Relaxed surfaces of Cs2TeSeS (Cc)

Miller indices refer to the conventional cell with roughly a = 7.9 Å, b = 11.4 Å, c = 8.2 Å, beta = 91.0°. A slab's termination, or an adsorbate's site, needn't be the most stable one. Unless it was free, the lattice is the bulk crystal's, which may come from another functional.

A (001) slab (8 Cs, 4 S, 4 Se and 4 Te atoms), relaxed in r2SCAN+rVV10 with the first 8 atoms held:
20
Lattice="6.9524 0 0 -2.4704 6.4987 0 0 0 31.5371" pbc="T T F"
Se -0.446 2.601 13.627
S 1.786 6.046 13.675
Cs -1.558 5.806 14.761
Te 4.831 1.372 15.148
Cs 1.628 3.792 16.389
Se 2.616 0.545 17.727
S 5.043 3.856 17.775
Cs 6.007 0.644 18.861
Cs 1.518 3.72 8.299
Se 2.544 0.452 9.459
S 4.967 3.778 9.575
Cs 5.923 0.586 10.642
Te -0.509 5.003 11.031
Cs 2.934 2.805 12.305
Te -0.397 5.037 19.239
Cs 2.995 2.881 20.543
S 1.916 5.994 21.785
Se -0.382 2.648 21.894
Cs -1.352 5.894 22.964
Te 4.934 1.285 23.264

A (010) slab (12 Cs, 6 S, 6 Se and 6 Te atoms), relaxed in r2SCAN+rVV10:
30
Lattice="7.8945 0 0 0.0923 8.1994 0 0 0 31.9251" pbc="T T F"
Cs 0.219 6.651 8.405
Cs 3.827 1.28 8.55
Se 5.929 4.021 9.138
S 2.114 4.084 9.557
Te 3.993 5.573 9.818
Te 7.827 1.523 10.535
S 5.983 0.032 11.021
Se 1.978 8.181 11.247
Cs 7.792 5.193 12.016
Cs 4.071 2.767 12.304
Cs 4.077 6.835 13.888
Cs 7.823 1.116 14.217
Se 1.919 4.083 14.958
S 6.025 4.133 15.101
Te 7.858 5.607 15.651
Te 3.864 1.507 16.274
S 2.032 0.033 16.824
Se 5.912 8.183 16.967
Cs 3.922 5.216 17.708
Cs 0.084 2.735 18.037
Cs 0.17 6.867 19.621
Cs 3.799 1.093 19.909
Se 5.879 4.081 20.678
S 2.082 4.132 20.904
Te 3.926 5.623 21.39
Te 7.894 1.474 22.107
S 6.107 8.183 22.368
Se 2.028 8.121 22.787
Cs 7.821 5.379 23.375
Cs 4.12 2.551 23.52

A (001) slab (16 Cs, 8 S, 8 Se and 8 Te atoms), relaxed in r2SCAN+rVV10 with the first 18 atoms held:
40
Lattice="6.9524 0 0 -2.0117 12.9975 0 0 0 32.7788" pbc="T T F"
Cs 4.073 2.745 13.531
Cs -0.409 9.243 13.531
S 0.535 2.681 14.917
Se 5.06 5.991 14.869
S 3.005 9.179 14.917
Se 0.578 12.49 14.869
Cs 1.499 5.892 16.003
Cs 3.969 12.391 16.003
Te 2.037 1.495 16.389
Te 4.507 7.994 16.389
Cs 5.436 3.629 17.631
Cs 0.954 10.128 17.631
S 4.283 0.415 19.016
Se 2.051 3.859 18.969
S -0.199 6.913 19.016
Se 4.521 10.358 18.969
Cs 0.938 0.655 20.102
Cs 3.409 7.154 20.102
Te 1.694 2.923 8.64
Cs 5.241 4.19 9.078
Cs 0.924 10.743 9.363
Se 4.481 10.499 10.72
S -0.318 7.088 10.792
S 4.208 0.518 10.909
Se 2.141 4.068 10.883
Cs 0.832 0.819 11.787
Cs 3.277 7.409 11.881
Te 0.171 5.246 12.215
Te 2.849 11.686 12.322
Te 0.366 5.077 20.454
Te 2.816 11.573 20.47
Cs 4.267 2.529 21.858
Cs -0.435 9.306 21.919
S 2.922 9.106 22.998
Se 5.054 5.868 23.116
S 1.115 1.82 23.275
Se 0.317 12.897 23.258
Cs 1.522 5.168 24.151
Cs 3.894 12.269 24.269
Te 4.221 7.813 24.53

A (110) slab (8 Cs, 4 S, 4 Se and 4 Te atoms), relaxed in r2SCAN+rVV10 with the first 6 atoms held:
20
Lattice="6.9524 0 0 0.0524 8.1998 0 0 0 28.4546" pbc="T T F"
Te 4.858 5.604 12.28
Se 6.533 4.096 13.523
Cs 2.966 2.76 13.766
S 5.017 0.055 14.74
Cs 1.655 6.868 14.688
Te 6.519 1.538 15.912
S 0.753 7.855 8.144
Cs 4.313 6.798 8.234
Te 2.027 1.229 9.346
Cs 0.926 5.007 10.225
S 4.269 4.114 10.475
Cs 5.931 1.114 11.449
Se 2.586 8.102 11.46
Cs 5.445 5.238 16.802
S 1.849 4.092 16.862
Se 0.111 0.032 17.928
Cs 3.51 1.077 17.97
Te 2.328 5.51 18.749
Cs 0.261 2.878 20.162
Se 3.798 3.983 20.151

A (111) slab (12 Cs, 6 S, 6 Se and 6 Te atoms), relaxed in r2SCAN+rVV10 with the first 10 atoms held:
30
Lattice="6.9524 0 0 2.5228 10.4155 0 0 0 30.7742" pbc="T T F"
Cs 4.125 7.025 13.306
S 4.283 3.498 13.407
Cs 7.891 4.501 13.887
S 7.54 8.076 14.211
Cs 2.966 0.382 15.138
Se 6.533 1.577 15.782
Te 4.858 3.532 15.752
Te 2.089 8.504 16.052
Se 2.642 6.073 16.691
Cs 6.033 6.904 17.468
Cs 4.111 0.503 8.363
S 6.653 7.514 8.407
Cs 3.303 8.368 8.697
S 0.523 1.581 8.966
Cs 5.575 4.394 9.95
Se 2.068 5.602 10.644
Te 7.328 7.539 10.72
Te 1.953 2.088 10.844
Se 5.025 10.087 11.544
Cs 5.938 0.501 12.388
Cs 1.624 3.08 18.407
S 4.444 9.973 18.378
Cs 5.542 0.431 19.098
S 4.984 4.024 19.384
Cs 2.953 6.831 20.25
Te 4.869 9.914 20.742
Se 6.461 7.934 20.935
Te 6.498 4.598 21.168
Se 7.375 2.255 21.785
Cs 3.899 2.471 22.621

A (11-1) slab (12 Cs, 6 S, 6 Se and 6 Te atoms), relaxed in r2SCAN+rVV10 with the first 10 atoms held:
30
Lattice="6.9524 0 0 -2.418 10.5099 0 0 0 30.8158" pbc="T T F"
Cs 5.368 1.272 13.26
S 1.76 0.575 14.127
Te 2.335 2.866 14.629
S 2.547 6.469 14.924
Te 4.048 8.36 14.927
Cs -0.868 5.348 15.74
Se 4.01 2.448 16.539
Cs 1.04 9.373 16.809
Se 4.602 8.426 17.441
Cs 0.443 1.549 17.556
Cs 5.128 7.362 8.234
S 1.587 7.231 9.118
Te 2.431 9.438 9.583
S 5.035 2.341 9.907
Te -0.442 4.216 9.95
Cs 1.647 1.318 10.658
Se 4.118 8.885 11.421
Cs 3.395 5.268 11.645
Se 0.026 4.431 12.439
Cs 0.53 8.062 12.508
Cs 2.925 5.33 18.347
S -0.618 4.638 19.214
Te -0.08 6.92 19.81
S 2.494 0.065 19.959
Te 4.056 1.905 19.985
Cs 3.399 9.31 20.83
Se 1.43 6.434 21.827
Cs 1.087 2.712 21.894
Cs 4.846 5.376 22.428
Se 4.635 1.864 22.483

A (021) slab (12 Cs, 6 S, 6 Se and 6 Te atoms), relaxed in r2SCAN+rVV10 with the first 10 atoms held:
30
Lattice="7.8945 0 0 -3.8549 9.9993 0 0 0 29.7868" pbc="T T F"
Cs -0.052 6.803 12.883
Cs 3.849 1.475 13.353
S 2.044 4.415 14.407
Se 5.835 4.308 14.477
Te 3.873 5.944 14.788
Se 1.934 8.835 15.155
S -1.857 8.806 15.279
Cs 0.053 1.691 15.889
Te -0.028 9.691 16.583
Cs 0.099 5.982 16.904
Cs 3.887 9.989 8.354
Cs -0.179 4.873 8.734
Se 1.908 7.497 9.827
S -1.969 7.606 9.818
Te -0.087 9.115 10.001
Se 1.872 2.149 10.342
S 6 2.102 10.559
Cs 3.997 4.91 11.224
Te -0.046 2.966 11.844
Cs 4.046 9.252 12.283
Cs 3.936 3.532 17.541
Cs 3.967 8.213 18.06
S 5.959 1.106 19.042
Se 1.932 0.985 19.136
Te -0.066 2.534 19.602
S 2.066 5.484 19.891
Se -1.984 5.605 20.009
Cs 0.265 8.4 20.473
Te 3.829 6.368 21.247
Cs 4.017 2.779 21.406

A (101) slab (16 Cs, 8 S, 8 Se and 8 Te atoms), relaxed in r2SCAN+rVV10 with the first 10 atoms held:
40
Lattice="11.3183 0 0 0 11.4465 0 0 0 27.6722" pbc="T T F"
Cs 0.837 1.144 13.139
Cs 6.496 4.579 13.139
Te 6.791 8.249 13.389
Te 1.132 8.921 13.389
Se 4.337 7.567 13.763
Se 9.996 9.602 13.763
S 4.264 1.962 13.909
S 9.923 3.761 13.909
Cs 7.571 0.812 14.371
Cs 1.912 4.911 14.371
S 9.641 1.98 8.334
S 3.982 3.743 8.334
Cs 1.576 1.319 8.5
Cs 7.235 4.404 8.5
Cs 3.488 6.821 10.21
Cs 9.147 10.348 10.21
Te 9.456 2.51 10.659
Te 3.797 3.213 10.659
Se 6.999 1.768 10.97
Se 1.34 3.956 10.97
S 6.958 7.673 11.022
S 1.299 9.496 11.022
Cs 10.22 6.485 11.662
Cs 4.561 10.685 11.662
Te 4.069 2.534 16.228
Te 9.728 3.189 16.228
Cs 9.307 6.905 16.162
Cs 3.648 10.265 16.162
Se 1.602 1.981 16.696
Se 7.261 3.742 16.696
S 1.567 7.455 16.691
S 7.226 9.715 16.691
Cs 4.986 6.585 17.225
Cs 10.645 10.585 17.225
Cs 6.326 1.05 18.988
Cs 0.667 4.673 18.988
Te 1.47 8.174 19.006
Te 7.129 8.996 19.006
Se 10.323 7.775 19.493
Se 4.664 9.395 19.493

A (10-1) slab (16 Cs, 8 S, 8 Se and 8 Te atoms), relaxed in r2SCAN+rVV10 with the first 10 atoms held:
40
Lattice="11.4465 0 0 0 11.4463 0 0 0 27.6116" pbc="T T F"
Cs 4.911 4.567 13.385
Cs 0.812 10.29 13.385
Se 3.879 1.082 13.767
S 9.484 1.225 13.845
Se 1.844 6.806 13.767
S 7.685 6.949 13.845
Te 8.921 3.556 14.127
Te 8.249 9.279 14.127
Cs 1.144 3.295 14.413
Cs 4.579 9.018 14.413
S 7.865 1.607 8.283
S 9.305 7.33 8.283
Te 8.223 3.94 8.61
Te 8.946 9.663 8.61
Cs 4.709 3.133 8.708
Cs 1.014 8.857 8.708
Cs 10.623 1.934 10.536
Cs 6.546 7.657 10.536
Se 7.416 4.127 11.035
S 2.092 4.154 10.971
S 3.631 9.877 10.971
Se 9.754 9.851 11.035
Te 3.185 0.768 11.337
Te 2.538 6.491 11.337
Cs 6.889 0.483 11.48
Cs 10.281 6.206 11.48
Cs 6.501 1.538 16.143
Cs 10.669 7.261 16.143
Se 9.602 3.788 16.64
S 3.838 3.93 16.558
Se 7.567 9.511 16.64
S 1.885 9.653 16.558
Te 2.539 0.512 16.935
Te 3.184 6.235 16.935
Cs 10.399 0.211 17.282
Cs 6.771 5.934 17.282
Cs 1.224 3.979 19.015
Cs 4.499 9.702 19.015
Se 1.959 0.647 19.402
Se 3.765 6.37 19.402

A (13-1) slab (16 Cs, 8 S, 8 Se and 8 Te atoms), relaxed in r2SCAN+rVV10 with the first 13 atoms held:
40
Lattice="10.7166 0 0 -3.4005 10.9296 0 0 0 30.1002" pbc="T T F"
S 4.128 5.545 12.473
Se 2.791 2.394 14.109
S 9.344 4.058 14.145
Cs 5.266 8.394 14.516
Te 10.113 1.857 14.769
Cs 1.278 10.262 14.75
Cs 1.61 5.704 15.05
Te -1.944 7.433 15.327
Cs 5.952 3.945 15.366
Se 7.88 0.868 15.584
S -2.112 9.822 15.636
Se 7.267 6.671 17.271
S 3.103 8.335 17.308
Cs 3.302 10.517 8.336
Te 10.264 0.284 9.087
S 8.942 2.274 9.14
Se 5.802 9.462 10.658
Cs 0.71 3.964 11.245
S 1.444 10.717 11.163
Cs 7.435 6.091 11.423
Te 2.144 8.443 11.553
Cs 7.667 1.414 12.107
Te 4.213 3.172 12.156
Cs -1.813 10.497 12.197
Se -0.038 7.387 12.373
Cs 2.484 1.782 17.614
Cs 9.123 3.687 17.858
Te 3.887 6.132 17.925
Cs 6.137 9.936 18.257
Te 5.965 0.737 18.551
Cs -0.385 8.303 18.562
S 5.752 3.12 18.858
Se 1.675 5.196 18.86
S 0.167 1.78 20.185
Se 4.499 0 20.539
Cs 3.139 8.071 20.896
Cs 3.124 3.137 21.338
Te -2.544 10.663 21.273
Cs 7.758 1.739 21.642
Se 6.003 9.6 22.032

A (130) slab (16 Cs, 8 S, 8 Se and 8 Te atoms), relaxed in r2SCAN+rVV10 with the first 20 atoms held:
40
Lattice="8.1999 0 0 -0.1333 13.1516 0 0 0 32.0936" pbc="T T F"
S -0.047 6.904 13.422
S 4.098 2.567 13.52
Cs 1.105 0.556 13.584
Cs 2.646 9.183 13.598
Te 1.447 5.027 13.704
Te 5.591 1.181 14.816
Cs 5.16 5.605 14.959
Cs 6.746 9.89 15.061
Se 3.96 12.254 15.064
Se 8.148 3.542 15.179
S -0.091 12.948 16.858
Cs 2.734 2.076 17.033
Cs 1.06 6.601 17.019
S 4.053 8.612 16.956
Te 1.402 11.072 17.139
Te 5.546 7.225 18.251
Cs 5.116 11.649 18.394
Cs 6.834 2.783 18.496
Se 4.048 5.147 18.499
Se -0.096 9.586 18.614
Cs 6.381 10.9 8.393
S 7.751 0.752 9.758
Te 1.048 12.202 10.145
Cs 1.115 7.617 10.213
S 3.835 9.737 10.241
Te 5.414 8.221 11.292
Se 3.976 6.126 11.568
Cs 4.8 12.809 11.577
Cs 6.762 3.778 11.664
Se 7.957 10.649 11.703
S 0.001 5.793 20.218
S 4.101 1.582 20.429
Cs 2.624 8.179 20.395
Cs 0.899 12.685 20.352
Te 1.461 3.948 20.699
Te 5.502 0.108 21.73
Cs 5.38 4.686 21.765
Se 8.076 2.444 22.096
Se 3.765 11.315 22.125
Cs 2.721 1.214 23.695
